Relaxed structures: I41/amd Zr9S2(101) on Fm-3m Au(110)

1 cell of Zr9S2(101) on 9 of Au(110), with [010] along [3-3-2]; the film is strained by +4.3% and −2.1% in the plane and −0.7% along its normal. The learned potential PET-MAD placed the film on the substrate, for up to three pairs of terminations. DFT then relaxed up to 6 Å on each side of the interface, with the rest of the substrate held and the rest of the film rigid, and the same atoms of each slab alone.

The interface (72 Au, 16 S and 72 Zr atoms), relaxed in r2SCAN+rVV10:
160
Lattice="8.722 4.1116 0 -8.722 8.2232 0 0 0 40.96" pbc="T T F"
Au -1.448 2.052 6.532
Au 1.46 2.052 6.532
Au -4.355 6.164 6.532
Au -1.448 6.164 6.532
Au 1.46 6.164 6.532
Au 4.367 6.164 6.532
Au -4.355 10.275 6.532
Au -1.448 10.275 6.532
Au 1.46 10.275 6.532
Au -2.903 4.108 7.79
Au 0.004 4.108 7.79
Au 2.912 4.108 7.79
Au 5.819 4.108 7.79
Au -8.717 8.22 7.79
Au -5.81 8.22 7.79
Au -2.903 8.22 7.79
Au 0.004 8.22 7.79
Au 2.912 8.219 7.79
Au -1.45 2.054 9.374
Au 1.458 2.054 9.374
Au -4.357 6.166 9.374
Au -1.45 6.166 9.374
Au 1.458 6.166 9.374
Au 4.365 6.166 9.374
Au -4.357 10.278 9.374
Au -1.45 10.278 9.374
Au 1.458 10.278 9.374
Au 0.002 0.001 10.789
Au -2.906 4.112 10.789
Au 0.001 4.112 10.789
Au 2.909 4.112 10.789
Au 5.816 4.112 10.789
Au -5.813 8.224 10.789
Au -2.906 8.224 10.789
Au 0.001 8.224 10.789
Au 2.909 8.224 10.789
Au 4.348 2.05 12.22
Au -1.461 2.063 12.189
Au -1.416 6.145 12.193
Au 4.354 6.183 12.202
Au -1.425 10.257 12.242
Au 1.386 2.147 12.294
Au -4.39 6.137 12.322
Au 1.523 6.199 12.349
Au 1.468 10.238 12.306
Au -2.899 8.21 13.617
Au -5.934 8.265 13.577
Au 2.929 4.046 13.735
Au 5.848 4.009 13.674
Au -2.903 4.123 13.657
Au 8.689 4.114 13.679
Au 0.071 8.222 13.686
Au 0.173 4.283 13.909
Au 2.891 8.322 13.942
Au -1.528 6.199 14.941
Au -1.3 2.193 14.952
Au 4.475 5.99 14.97
Au -4.358 10.034 15.114
Au -1.476 10.309 15.183
Au 1.484 1.83 15.305
Au -4.655 6.676 15.365
Au 1.301 10.705 15.55
Au 1.926 6.523 15.943
Au -3.919 4.296 16.286
Au -0.146 8.229 16.486
Au 3.205 3.695 16.628
Au 6.309 4.334 16.619
Au -2.954 8.341 16.81
Au 0.551 4.214 16.925
Au -1.864 2.996 17.525
Au -1.648 5.833 17.567
Zr -5.931 8.256 17.56
Zr 2.457 9.085 17.612
Au 0.383 1.473 17.846
Zr 4.026 6.014 17.802
Zr -0.292 10.942 17.877
Zr 5.137 2.429 18.3
Zr 0.895 6.471 18.726
Zr 2.222 3.437 19.24
Zr -3.566 4.431 19.2
S -4.788 6.675 19.304
Zr 6.54 5.139 19.375
S 0.106 8.854 19.43
Zr -2.291 7.647 19.482
Zr -0.935 4.424 20.113
Zr 0.648 0.591 20.483
Zr -4.877 9.001 20.497
Zr 1.858 10.211 20.63
Zr -1.566 10.493 20.595
Zr 3.228 6.727 20.676
Zr 4.463 3.934 21.424
S 2.249 2.361 21.737
Zr -0.103 7.703 21.739
Zr -3.872 6.054 21.793
S 7.093 4.548 21.863
Zr -2.869 2.787 22.015
Zr 1.412 4.83 22.003
Zr -2.847 8.783 22.722
Zr -0.038 2.221 23.079
Zr -6.155 7.989 23.132
Zr -0.008 10.894 23.168
Zr -1.361 5.348 23.358
Zr 2.371 8.817 23.563
S -3.77 4.298 23.923
S 0.968 6.543 23.929
Zr 3.617 5.939 23.993
Zr 3.196 2.642 24.241
Zr 6.208 4.077 24.239
Zr -3.869 6.768 24.836
Zr -0.747 8.331 24.816
Zr -2.1 2.809 25.412
Zr 0.908 4.242 25.407
Zr 0.487 0.945 25.658
S -5.586 8.562 25.72
S -0.847 10.807 25.723
Zr 1.736 10.399 26.086
Zr -3.257 9.758 26.287
Zr 4.135 4.699 26.542
Zr 1.544 7.103 26.544
Zr 4.149 8.305 26.545
Zr -1.769 6.353 26.899
Zr 2.634 2.114 27.592
Zr 6.975 4.145 27.605
S 1.776 4.601 27.892
S 5.774 6.472 27.887
Zr -4.529 7.344 27.917
Zr -0.712 9.177 27.914
Zr -0.357 2.97 28.177
Zr -2.955 4.677 29.139
Zr -7.891 8.385 29.056
Zr 2.349 8.917 29.063
Zr 5.076 2.476 29.242
Zr 3.555 6.06 29.241
Zr 0.138 6.187 29.164
Zr -2.458 7.883 30.245
Zr 1.776 3.542 30.389
Zr 6.553 5.814 30.39
S -4.588 6.275 30.407
S 0.114 8.51 30.416
Zr -1.112 10.834 30.74
Zr -5.452 8.763 30.766
Zr -0.975 4.365 31.437
Zr 1.696 6.665 31.734
Zr 4.376 7.891 31.727
Zr 1.755 10.303 31.729
Zr 0.405 1.168 32.043
Zr 4.13 4.679 32.154
S 2.728 2.351 32.608
S 6.72 4.237 32.564
Zr -3.334 9.865 32.642
Zr -3.901 6.671 32.899
Zr -0.652 8.293 32.908
Zr -2.165 2.534 33.506
Zr 1.137 4.191 33.485
Zr -6.181 8.215 33.897
Zr -0.248 11.053 33.903
Zr 2.29 9.028 34.242
S -3.835 4.385 34.324
S 0.934 6.687 34.336
Zr 3.47 6.341 34.423

The strained slab of I41/amd Zr9S2(101) alone (16 S and 72 Zr atoms), relaxed in r2SCAN+rVV10:
88
Lattice="8.722 4.1116 0 -8.722 8.2232 0 0 0 30.24" pbc="T T F"
Zr 2.269 9.265 6.64
Zr -6.269 8.292 6.923
Zr -0.159 11.169 6.931
Zr 3.792 5.495 7.3
Zr 4.958 2.801 7.434
Zr -3.689 4.249 7.985
Zr 1.029 6.457 7.974
S -4.708 6.611 8.069
S 0.057 8.863 8.08
Zr 2.051 3.259 8.195
Zr 6.526 5.318 8.177
Zr -2.173 7.373 8.364
Zr 0.649 0.634 9.347
Zr -0.982 4.528 9.294
Zr -4.803 8.927 9.336
Zr -1.574 10.474 9.359
Zr 1.853 10.196 9.504
Zr 3.166 7.076 9.835
Zr 4.459 3.933 10.265
Zr -3.855 6.034 10.584
Zr -0.095 7.794 10.572
S 2.323 2.303 10.675
S 7.064 4.557 10.675
Zr -2.875 2.807 10.9
Zr 1.477 4.827 10.92
Zr -2.814 8.812 11.613
Zr -0.04 2.26 11.928
Zr -6.138 8.036 12.021
Zr -0.04 10.917 12.021
Zr -1.35 5.402 12.242
Zr 2.382 8.872 12.447
S -3.759 4.353 12.807
S 0.979 6.598 12.813
Zr 3.628 5.994 12.876
Zr 3.207 2.697 13.124
Zr 6.219 4.132 13.122
Zr -3.857 6.823 13.72
Zr -0.736 8.386 13.7
Zr -2.089 2.864 14.295
Zr 0.919 4.296 14.29
Zr 0.499 1 14.542
S -5.575 8.617 14.603
S -0.836 10.861 14.606
Zr 1.747 10.454 14.969
Zr -3.246 9.813 15.171
Zr 4.146 4.753 15.425
Zr 1.556 7.158 15.427
Zr 4.16 8.36 15.429
Zr -1.758 6.408 15.782
Zr 2.645 2.168 16.476
Zr 6.987 4.2 16.488
S 1.787 4.656 16.776
S 5.785 6.527 16.77
Zr -4.518 7.399 16.801
Zr -0.7 9.232 16.797
Zr -0.346 3.025 17.061
Zr -7.88 8.44 17.939
Zr 2.36 8.972 17.946
Zr -2.944 4.731 18.022
Zr 0.149 6.242 18.048
Zr 5.087 2.531 18.125
Zr 3.566 6.115 18.125
Zr -2.447 7.938 19.129
Zr 1.787 3.596 19.273
Zr 6.564 5.869 19.273
S -4.577 6.329 19.29
S 0.125 8.565 19.299
Zr -5.441 8.818 19.649
Zr -1.101 10.889 19.624
Zr -0.964 4.42 20.321
Zr 1.707 6.719 20.617
Zr 4.387 7.945 20.611
Zr 1.766 10.357 20.612
Zr 0.416 1.223 20.926
Zr 4.141 4.734 21.038
S 6.731 4.292 21.447
S 2.739 2.406 21.491
Zr -3.323 9.92 21.525
Zr -3.89 6.726 21.782
Zr -0.64 8.347 21.791
Zr -2.154 2.588 22.389
Zr 1.148 4.246 22.369
Zr -6.17 8.27 22.781
Zr -0.237 11.108 22.787
Zr 2.301 9.082 23.125
S -3.824 4.44 23.208
S 0.945 6.742 23.219
Zr 3.481 6.395 23.307

The interface (72 Au, 16 S and 72 Zr atoms), relaxed in r2SCAN+rVV10:
160
Lattice="8.722 4.1116 0 -8.722 8.2232 0 0 0 43.2" pbc="T T F"
Au -1.448 2.052 7.558
Au 1.46 2.052 7.558
Au -4.355 6.164 7.558
Au -1.448 6.164 7.558
Au 1.46 6.164 7.558
Au 4.367 6.164 7.558
Au -4.355 10.275 7.558
Au -1.448 10.275 7.558
Au 1.46 10.275 7.558
Au -2.903 4.108 8.817
Au 0.004 4.108 8.817
Au 2.912 4.108 8.817
Au 5.819 4.108 8.817
Au -8.717 8.22 8.817
Au -5.81 8.22 8.817
Au -2.903 8.22 8.817
Au 0.004 8.22 8.817
Au 2.912 8.219 8.817
Au -1.45 2.054 10.401
Au 1.458 2.054 10.401
Au -4.357 6.166 10.401
Au -1.45 6.166 10.401
Au 1.458 6.166 10.401
Au 4.365 6.166 10.401
Au -4.357 10.278 10.401
Au -1.45 10.278 10.401
Au 1.458 10.278 10.401
Au 0.002 0.001 11.815
Au -2.906 4.112 11.815
Au 0.001 4.112 11.815
Au 2.909 4.112 11.815
Au 5.816 4.112 11.815
Au -5.813 8.224 11.815
Au -2.906 8.224 11.815
Au 0.001 8.224 11.815
Au 2.909 8.224 11.815
Au -1.434 2.014 13.171
Au 1.431 1.97 13.222
Au 4.408 6.123 13.298
Au -4.367 6.222 13.279
Au -1.484 6.208 13.31
Au 1.456 6.191 13.281
Au -4.408 10.163 13.263
Au -1.413 10.402 13.339
Au 1.447 10.48 13.43
Au 2.814 4.05 14.563
Au 0.091 8.344 14.598
Au -2.873 4.025 14.718
Au -0.048 4.119 14.659
Au 2.949 8.271 14.694
Au -2.807 8.406 14.84
Au -5.771 8.265 14.952
Au 5.555 3.249 15.25
Au 6.783 5.63 15.769
Au 0.873 1.735 15.86
Au -0.464 11.494 15.978
Au -4.161 6.125 16.071
Au 4.144 5.952 16.181
Au -1.357 6.149 16.218
Au 1.425 6.42 16.221
Au 1.811 10.155 16.58
Au 3.425 3.171 17.057
Au -0.934 8.752 17.071
Au 0.779 4.03 17.424
Au -4.034 8.54 17.411
Au -2.065 3.599 17.534
Au 3.484 8.194 17.717
Au -6.808 8.688 17.991
Au -2.615 10.939 17.993
Zr -0.9 1.116 18.31
Au -2.928 5.973 18.627
Zr 2.905 5.382 18.76
Au 0.94 7.549 18.797
Au 0.127 10.655 18.864
Zr 3.684 2.107 19.503
Zr -5.412 6.814 19.527
Zr -2.183 8.472 19.626
Zr -0.458 4.988 19.73
S 5.754 5.191 19.9
Zr 4.981 7.558 19.915
S 0.226 2.563 20.112
Zr -7.604 8.533 20.86
Zr -1.914 11.262 20.871
Zr 0.688 9.422 21.231
S -0.701 7.026 21.308
S 3.309 8.942 21.25
Zr 1.945 6.59 21.513
Zr -3.073 6.001 21.695
Zr -4.429 9.115 21.879
Zr -1.608 2.483 21.98
Zr 1.691 3.386 21.976
Zr 4.354 4.628 21.953
Zr -5.914 6.627 23.017
Zr -1.642 8.628 23.026
Zr -0.523 5.313 23.271
Zr 4.384 7.687 23.303
S -6.785 9.093 23.293
S -2.837 10.945 23.291
Zr -0.215 11.56 23.575
Zr 0.965 8.755 24.449
Zr 5.901 5.047 24.532
Zr 2.482 5.176 24.456
Zr 3.688 2.319 24.634
Zr 0.271 2.446 24.558
Zr -3.513 6.958 24.635
Zr -2.325 4.15 25.52
S 0.269 4.761 25.809
S 4.261 6.633 25.8
Zr -6.874 8.005 25.779
Zr -1.971 10.283 25.782
Zr -0.934 7.087 26.09
Zr 3.404 9.12 26.103
Zr 7.805 4.886 26.802
Zr 1.89 2.925 27.153
Zr 4.497 4.132 27.154
Zr 1.903 6.538 27.157
Zr 0.572 9.699 27.404
Zr -4.418 9.056 27.609
Zr -3.171 6.179 28.038
S -5.821 6.782 27.975
S -1.836 8.649 27.969
Zr -0.58 4.317 28.284
Zr 5.129 6.993 28.287
Zr -7.535 8.571 28.862
Zr -1.935 11.12 28.882
Zr -0.167 7.161 29.457
Zr 2.842 8.593 29.452
Zr 2.421 5.296 29.704
S 1.086 2.823 29.769
S 5.07 4.69 29.765
Zr 3.67 2.416 30.131
Zr -1.324 1.774 30.333
Zr -2.629 4.905 30.611
Zr -5.273 7.38 30.576
Zr -2.65 8.597 30.571
Zr 0.096 10.832 31.084
Zr 0.293 4.422 31.703
Zr 4.485 6.428 31.667
S -4.984 4.892 31.871
S -1.052 6.733 31.875
Zr 1.25 1.22 31.964
Zr 6.048 3.503 31.976
Zr 1.51 7.501 32.223
Zr -4.476 9.217 33.065
Zr -3.32 6.521 33.226
Zr -1.702 2.694 33.273
Zr -6.595 6.432 33.315
Zr -1.074 9.024 33.266
Zr 2.51 5.179 33.828
Zr 8.208 3.948 34.104
Zr -0.524 5.97 34.333
Zr 4 8.056 34.297
S -2.736 10.739 34.431
S -6.722 8.852 34.461
Zr 0.716 2.886 34.634
Zr 5.276 5.028 34.696
Zr 1.271 8.057 35.174
Zr 3.672 2.314 35.576
Zr -5.063 7.227 35.628
Zr -2.58 8.393 35.599

The strained slab of I41/amd Zr9S2(101) alone (16 S and 72 Zr atoms), relaxed in r2SCAN+rVV10:
88
Lattice="8.722 4.1116 0 -8.722 8.2232 0 0 0 30.24" pbc="T T F"
S 1.157 2.81 6.95
S 5.138 4.62 6.942
Zr 2.592 4.968 6.982
Zr 3.804 2.189 7.151
Zr -1.206 1.646 7.261
Zr -5.173 7.164 7.442
Zr -2.389 8.45 7.423
Zr -0.583 4.693 7.807
Zr 4.907 7.225 7.814
Zr -7.433 8.644 8.412
Zr -1.98 11.155 8.416
Zr 0.673 9.64 8.549
S -0.694 7.039 8.815
S 3.313 8.962 8.796
Zr 1.906 6.617 9.249
Zr -3.094 6.037 9.446
Zr 1.648 3.347 9.561
Zr 4.418 4.627 9.556
Zr -4.371 9.129 9.67
Zr -1.639 2.653 9.938
Zr -5.969 6.606 10.624
Zr -1.492 8.677 10.624
S -6.792 9.129 10.938
S -2.777 10.991 10.941
Zr -0.53 5.429 10.978
Zr 4.329 7.739 10.986
Zr -0.216 11.654 11.118
Zr 2.503 5.217 12.121
Zr 0.986 8.796 12.114
Zr 0.292 2.486 12.222
Zr 5.922 5.087 12.197
Zr 3.709 2.36 12.299
Zr -3.491 6.999 12.3
Zr -2.304 4.191 13.184
Zr -6.853 8.046 13.443
Zr -1.95 10.324 13.447
S 0.29 4.802 13.474
S 4.282 6.674 13.464
Zr -5.297 5.049 13.768
Zr -0.913 7.128 13.754
Zr 7.826 4.927 14.467
Zr 1.911 2.966 14.817
Zr 4.518 4.172 14.818
Zr 1.924 6.579 14.821
Zr 0.593 9.739 15.068
Zr -4.397 9.097 15.273
S -5.8 6.823 15.639
S -1.815 8.69 15.633
Zr -3.15 6.22 15.703
Zr -0.559 4.358 15.949
Zr 5.15 7.034 15.951
Zr -7.514 8.611 16.526
Zr -1.914 11.16 16.547
Zr -0.146 7.201 17.122
Zr 2.863 8.633 17.117
S 1.107 2.864 17.433
S 5.091 4.731 17.43
Zr 2.442 5.337 17.368
Zr 3.691 2.456 17.796
Zr -1.303 1.815 17.997
Zr -5.252 7.42 18.241
Zr -2.629 8.638 18.235
Zr -2.608 4.946 18.275
Zr 0.117 10.873 18.748
Zr 4.506 6.469 19.331
Zr 0.314 4.463 19.368
S -4.963 4.933 19.535
S -1.031 6.774 19.54
Zr 1.271 1.261 19.629
Zr 6.069 3.544 19.64
Zr 1.53 7.542 19.888
Zr -4.455 9.257 20.729
Zr -1.681 2.735 20.938
Zr -3.299 6.562 20.891
Zr -1.053 9.064 20.931
Zr -6.574 6.473 20.98
Zr 2.531 5.22 21.493
Zr 8.229 3.988 21.768
Zr -0.503 6.011 21.997
Zr 4.021 8.097 21.961
S -6.701 8.893 22.125
S -2.715 10.78 22.096
Zr 0.737 2.927 22.298
Zr 5.297 5.069 22.361
Zr 1.292 8.097 22.838
Zr 3.693 2.355 23.241
Zr -5.042 7.268 23.292
Zr -2.559 8.433 23.263

The interface (72 Au, 16 S and 72 Zr atoms), relaxed in r2SCAN+rVV10:
160
Lattice="8.722 4.1116 0 -8.722 8.2232 0 0 0 40.96" pbc="T T F"
Au -1.448 2.052 6.519
Au 1.46 2.052 6.519
Au -4.355 6.164 6.519
Au -1.448 6.164 6.519
Au 1.46 6.164 6.519
Au 4.367 6.164 6.519
Au -4.355 10.275 6.519
Au -1.448 10.275 6.519
Au 1.46 10.275 6.519
Au -2.903 4.108 7.777
Au 0.004 4.108 7.777
Au 2.912 4.108 7.777
Au 5.819 4.108 7.777
Au -8.717 8.22 7.777
Au -5.81 8.22 7.777
Au -2.903 8.22 7.777
Au 0.004 8.22 7.777
Au 2.912 8.219 7.777
Au -1.45 2.054 9.361
Au 1.458 2.054 9.361
Au -4.357 6.166 9.361
Au -1.45 6.166 9.361
Au 1.458 6.166 9.361
Au 4.365 6.166 9.361
Au -4.357 10.278 9.361
Au -1.45 10.278 9.361
Au 1.458 10.278 9.361
Au 0.002 0.001 10.776
Au -2.906 4.112 10.776
Au 0.001 4.112 10.776
Au 2.909 4.112 10.776
Au 5.816 4.112 10.776
Au -5.813 8.224 10.776
Au -2.906 8.224 10.776
Au 0.001 8.224 10.776
Au 2.909 8.224 10.776
Au 1.385 6.193 12.143
Au 4.375 2.138 12.23
Au 4.428 6.084 12.194
Au -4.324 6.15 12.246
Au -1.495 6.165 12.234
Au 1.454 2.006 12.312
Au 1.47 10.329 12.291
Au -1.472 10.434 12.272
Au -1.427 1.878 12.354
Au 3.002 8.068 13.504
Au -0.096 3.986 13.647
Au 2.747 4.251 13.616
Au -5.727 8.192 13.645
Au -0.078 8.447 13.605
Au -2.937 8.37 13.714
Au -2.921 3.86 13.78
Au -8.544 8.17 13.922
Au 5.569 4.916 14.463
Au 0.991 6.252 14.877
Au 4.087 2.414 15.022
Au -1.753 6.139 15.029
Au -4.484 6 15.082
Au -1.893 10.791 15.099
Au -0.904 1.962 15.536
Au 1.997 8.672 15.868
Au 3.368 5.612 16
Au -6.713 9.054 16.014
Au 1.32 3.576 16.165
Au -0.855 8.413 16.277
Au -3.76 8.501 16.528
Au 0.535 10.914 16.496
Au -2.378 4.061 16.653
Zr 5.675 5.309 17.508
Au 0.094 5.777 17.465
Au -5.583 6.669 17.61
Au 3.873 7.729 17.676
Zr -1.903 10.417 17.978
S 4.482 3.135 18.226
S 7.926 4.576 18.326
Zr -2.304 6.909 18.306
Au 1.867 2.045 18.443
Zr 0.897 8.518 18.447
Zr -0.722 3.208 18.666
Zr 2.544 4.899 18.668
Zr -4.543 8.783 19.423
Zr -7.618 7.388 19.498
S -2.325 4.868 19.97
Zr -4.971 5.505 19.983
S 2.339 7.074 20.07
Zr 4.964 6.724 20.295
Zr -0.015 6.025 20.47
Zr -1.355 9.241 20.597
Zr 4.731 3.474 20.729
Zr 7.364 4.713 20.781
Zr 1.388 2.787 21.081
Zr -2.829 6.747 21.716
Zr 1.435 8.742 21.758
S -3.73 9.202 21.97
S 0.255 11.066 21.991
Zr -1.357 3.652 22.07
Zr 2.566 5.461 22.071
Zr -5.855 7.562 22.289
Zr -4.674 4.771 23.213
Zr 5.56 5.253 23.214
Zr 0.256 1.019 23.293
Zr 3.348 2.529 23.319
Zr -0.435 7.042 23.396
Zr -1.957 10.625 23.396
Zr 0.752 4.234 24.281
Zr -3.797 8.089 24.54
Zr 1.106 10.367 24.544
S -1.384 2.605 24.561
S 3.346 4.845 24.57
Zr -2.241 5.092 24.864
Zr 2.143 7.171 24.851
Zr -6.562 9.081 25.563
Zr 4.967 3.009 25.914
Zr 7.574 4.215 25.915
Zr 4.98 6.622 25.918
Zr -5.073 5.671 26.165
Zr -1.341 9.14 26.37
S -2.744 6.866 26.736
S 1.241 8.732 26.73
Zr -0.094 6.262 26.799
Zr -0.516 2.965 27.048
Zr 2.497 4.401 27.046
Zr -4.458 8.654 27.623
Zr 1.142 11.203 27.643
Zr -2.803 4.565 28.213
Zr 2.91 7.244 28.218
S -0.575 0.662 28.526
S 4.163 2.906 28.53
Zr 5.498 5.38 28.465
Zr -1.975 10.722 28.893
Zr 1.753 1.858 29.094
Zr 0.424 5.022 29.349
Zr -2.167 7.426 29.351
Zr 0.438 8.628 29.352
Zr -5.57 6.867 29.864
Zr -1.105 2.462 30.391
Zr 3.271 4.494 30.407
S -1.937 4.959 30.664
S 2.066 6.825 30.665
Zr -4.363 9.572 30.764
Zr 0.341 11.818 30.792
Zr 4.644 7.468 31.13
Zr 5.92 4.412 31.691
Zr -1.37 9.263 31.826
Zr 1.365 2.79 32.013
Zr -0.225 6.585 31.988
Zr 1.982 9.117 32.011
Zr -3.499 6.561 32.056
Zr -6.127 8.116 32.852
Zr -1.654 4.062 33.143
Zr 2.564 6.068 33.163
S -3.656 8.939 33.286
S 0.401 10.83 33.271
Zr 3.776 3.045 33.402
Zr -0.404 1.062 33.458
Zr -4.559 4.446 34.005
Zr 5.362 5.88 34.114
Zr -2.059 10.881 34.111
Zr -1.957 7.308 34.402
Zr 0.482 8.447 34.38

The strained slab of I41/amd Zr9S2(101) alone (16 S and 72 Zr atoms), relaxed in r2SCAN+rVV10:
88
Lattice="8.722 4.1116 0 -8.722 8.2232 0 0 0 30.24" pbc="T T F"
S 4.32 2.888 7.005
S 8.141 4.622 6.99
Zr 5.655 5.066 6.979
Zr -1.847 10.489 7.143
Zr -2.15 7.27 7.448
Zr 0.687 8.565 7.435
Zr -0.769 3.051 7.879
Zr 2.595 4.705 7.855
Zr -4.432 8.82 8.44
Zr 1.07 11.314 8.436
Zr -5 5.68 8.609
S -2.328 4.922 8.76
S 2.373 7.103 8.789
Zr 4.976 6.684 9.233
Zr -0.013 6.086 9.407
Zr 4.779 3.46 9.626
Zr 7.428 4.678 9.615
Zr -1.307 9.221 9.667
Zr 1.4 2.84 9.926
Zr -2.887 6.705 10.6
Zr 1.574 8.758 10.604
S -3.721 9.208 10.942
S 0.298 11.065 10.945
Zr -1.356 3.708 10.984
Zr 2.558 5.529 10.979
Zr -5.856 7.604 11.147
Zr -4.659 4.77 12.101
Zr 5.588 5.255 12.137
Zr 0.268 1.056 12.194
Zr 3.361 2.566 12.22
Zr -0.423 7.078 12.297
Zr -1.944 10.662 12.297
Zr 0.764 4.27 13.182
Zr -3.785 8.126 13.441
Zr 1.118 10.403 13.445
S -1.372 2.642 13.462
S 3.358 4.881 13.471
Zr -2.229 5.129 13.765
Zr 2.155 7.208 13.752
Zr -6.55 9.118 14.464
Zr 4.979 3.045 14.815
Zr 7.586 4.252 14.816
Zr 4.992 6.659 14.819
Zr -5.061 5.707 15.066
Zr -1.329 9.177 15.271
S -2.732 6.903 15.637
S 1.253 8.769 15.631
Zr -0.082 6.299 15.7
Zr -0.504 3.002 15.949
Zr 2.509 4.437 15.947
Zr -4.446 8.691 16.524
Zr 1.154 11.24 16.544
Zr -2.791 4.602 17.114
Zr 2.922 7.281 17.119
S -0.563 0.699 17.427
S 4.175 2.943 17.431
Zr 5.51 5.416 17.366
Zr -1.963 10.759 17.794
Zr 1.765 1.895 17.995
Zr 0.436 5.059 18.25
Zr -2.155 7.463 18.252
Zr 0.45 8.665 18.253
Zr -5.558 6.904 18.765
Zr -1.093 2.499 19.292
Zr 3.283 4.53 19.308
S -1.925 4.996 19.565
S 2.078 6.862 19.566
Zr -4.351 9.609 19.665
Zr 0.354 11.854 19.693
Zr 4.656 7.505 20.031
Zr 5.932 4.449 20.592
Zr -1.358 9.3 20.727
Zr 1.378 2.826 20.914
Zr -0.213 6.622 20.889
Zr 1.994 9.154 20.912
Zr -3.487 6.598 20.957
Zr -6.115 8.152 21.753
Zr -1.642 4.098 22.044
Zr 2.576 6.105 22.064
S -3.644 8.976 22.187
S 0.413 10.867 22.172
Zr 3.788 3.082 22.303
Zr -0.392 1.099 22.359
Zr -4.547 4.482 22.905
Zr 5.374 5.916 23.015
Zr -2.047 10.918 23.012
Zr -1.945 7.345 23.303
Zr 0.494 8.484 23.281
